Relaxed structures from a DFT study of atomic C adsorbed on Ir(111)

They can include metastable forms and reference structures, such as a clean host or a free molecule. Learned potentials proposed many of the starting structures, and made any amorphous part.

A slab (CIr96), relaxed in rev-vdW-DF2 with the first 64 atoms held:
97
Lattice="10.9144 0 0 -5.4572 9.4522 0 0 0 25" pbc="T T F"
Ir 1.364 0.788 6
Ir 4.093 0.788 6
Ir 6.822 0.788 6
Ir 9.55 0.788 6
Ir 0 3.151 6
Ir 2.729 3.151 6
Ir 5.457 3.151 6
Ir 8.186 3.151 6
Ir -1.364 5.514 6
Ir 1.364 5.514 6
Ir 4.093 5.514 6
Ir 6.822 5.514 6
Ir -2.729 7.877 6
Ir 0 7.877 6
Ir 2.729 7.877 6
Ir 5.457 7.877 6
Ir 0 0 8.228
Ir 2.729 0 8.228
Ir 5.457 0 8.228
Ir 8.186 0 8.228
Ir -1.364 2.363 8.228
Ir 1.364 2.363 8.228
Ir 4.093 2.363 8.228
Ir 6.822 2.363 8.228
Ir -2.729 4.726 8.228
Ir 0 4.726 8.228
Ir 2.729 4.726 8.228
Ir 5.457 4.726 8.228
Ir -4.093 7.089 8.228
Ir -1.364 7.089 8.228
Ir 1.364 7.089 8.228
Ir 4.093 7.089 8.228
Ir 0 1.575 10.456
Ir 2.729 1.575 10.456
Ir 5.457 1.575 10.456
Ir 8.186 1.575 10.456
Ir -1.364 3.938 10.456
Ir 1.364 3.938 10.456
Ir 4.093 3.938 10.456
Ir 6.822 3.938 10.456
Ir -2.729 6.301 10.456
Ir 0 6.301 10.456
Ir 2.729 6.301 10.456
Ir 5.457 6.301 10.456
Ir -4.093 8.665 10.456
Ir -1.364 8.665 10.456
Ir 1.364 8.665 10.456
Ir 4.093 8.665 10.456
Ir 1.364 0.788 12.684
Ir 4.093 0.788 12.684
Ir 6.822 0.788 12.684
Ir 9.55 0.788 12.684
Ir 0 3.151 12.684
Ir 2.729 3.151 12.684
Ir 5.457 3.151 12.684
Ir 8.186 3.151 12.684
Ir -1.364 5.514 12.684
Ir 1.364 5.514 12.684
Ir 4.093 5.514 12.684
Ir 6.822 5.514 12.684
Ir -2.729 7.877 12.684
Ir 0 7.877 12.684
Ir 2.729 7.877 12.684
Ir 5.457 7.877 12.684
Ir -1.362 2.363 14.892
Ir 1.37 2.362 14.904
Ir 4.098 2.356 14.896
Ir 6.82 2.363 14.9
Ir -2.712 4.735 14.915
Ir 0.001 4.734 14.908
Ir 2.734 4.723 14.897
Ir 5.465 4.724 14.896
Ir -4.077 7.089 14.91
Ir -1.361 7.087 14.878
Ir 1.356 7.083 14.909
Ir 4.096 7.083 14.903
Ir -5.455 9.45 14.895
Ir -2.721 9.438 14.908
Ir 0 9.433 14.915
Ir 2.728 9.448 14.892
Ir 0.009 1.57 17.081
Ir 2.741 1.579 17.088
Ir 5.472 1.578 17.087
Ir 8.194 1.571 17.079
Ir -1.35 3.875 17.077
Ir 1.387 3.92 17.09
Ir 4.109 3.93 17.083
Ir 6.826 3.924 17.087
Ir 2.755 6.29 17.09
Ir 5.46 6.288 17.087
Ir -4.136 8.69 17.075
Ir 1.425 8.683 17.077
Ir 4.102 8.66 17.081
Ir 0.095 6.245 17.157
Ir -2.793 6.256 17.156
Ir -1.357 8.741 17.157
C -1.34 7.074 18.15

A slab (CIr96), relaxed in rev-vdW-DF2 with the first 64 atoms held:
97
Lattice="10.9144 0 0 -5.4572 9.4522 0 0 0 25" pbc="T T F"
Ir 1.364 0.788 6
Ir 4.093 0.788 6
Ir 6.822 0.788 6
Ir 9.55 0.788 6
Ir 0 3.151 6
Ir 2.729 3.151 6
Ir 5.457 3.151 6
Ir 8.186 3.151 6
Ir -1.364 5.514 6
Ir 1.364 5.514 6
Ir 4.093 5.514 6
Ir 6.822 5.514 6
Ir -2.729 7.877 6
Ir 0 7.877 6
Ir 2.729 7.877 6
Ir 5.457 7.877 6
Ir 0 0 8.228
Ir 2.729 0 8.228
Ir 5.457 0 8.228
Ir 8.186 0 8.228
Ir -1.364 2.363 8.228
Ir 1.364 2.363 8.228
Ir 4.093 2.363 8.228
Ir 6.822 2.363 8.228
Ir -2.729 4.726 8.228
Ir 0 4.726 8.228
Ir 2.729 4.726 8.228
Ir 5.457 4.726 8.228
Ir -4.093 7.089 8.228
Ir -1.364 7.089 8.228
Ir 1.364 7.089 8.228
Ir 4.093 7.089 8.228
Ir 0 1.575 10.456
Ir 2.729 1.575 10.456
Ir 5.457 1.575 10.456
Ir 8.186 1.575 10.456
Ir -1.364 3.938 10.456
Ir 1.364 3.938 10.456
Ir 4.093 3.938 10.456
Ir 6.822 3.938 10.456
Ir -2.729 6.301 10.456
Ir 0 6.301 10.456
Ir 2.729 6.301 10.456
Ir 5.457 6.301 10.456
Ir -4.093 8.665 10.456
Ir -1.364 8.665 10.456
Ir 1.364 8.665 10.456
Ir 4.093 8.665 10.456
Ir 1.364 0.788 12.684
Ir 4.093 0.788 12.684
Ir 6.822 0.788 12.684
Ir 9.55 0.788 12.684
Ir 0 3.151 12.684
Ir 2.729 3.151 12.684
Ir 5.457 3.151 12.684
Ir 8.186 3.151 12.684
Ir -1.364 5.514 12.684
Ir 1.364 5.514 12.684
Ir 4.093 5.514 12.684
Ir 6.822 5.514 12.684
Ir -2.729 7.877 12.684
Ir 0 7.877 12.684
Ir 2.729 7.877 12.684
Ir 5.457 7.877 12.684
Ir 1.367 2.361 14.89
Ir 4.104 2.365 14.902
Ir 6.827 2.371 14.903
Ir 9.548 2.362 14.901
Ir -2.73 4.727 14.906
Ir 0 4.728 14.901
Ir 2.738 4.727 14.9
Ir 5.471 4.731 14.905
Ir -1.368 7.081 14.903
Ir 1.367 7.091 14.896
Ir 4.099 7.086 14.904
Ir 6.825 7.075 14.905
Ir -5.453 9.444 14.9
Ir -2.725 9.442 14.902
Ir 0.005 9.449 14.896
Ir 2.729 9.449 14.896
Ir 0.013 1.565 17.079
Ir 2.748 1.564 17.083
Ir 5.473 1.573 17.077
Ir 8.195 1.565 17.082
Ir -1.297 3.9 17.086
Ir 1.38 3.932 17.079
Ir 4.053 3.907 17.08
Ir 0.013 6.298 17.082
Ir 2.735 6.299 17.079
Ir -4.086 8.714 17.08
Ir -1.354 8.652 17.077
Ir 1.367 8.663 17.08
Ir 4.098 8.66 17.079
Ir 6.845 3.84 17.207
Ir -2.632 6.33 17.207
Ir 5.378 6.347 17.212
C 6.817 5.516 18.177
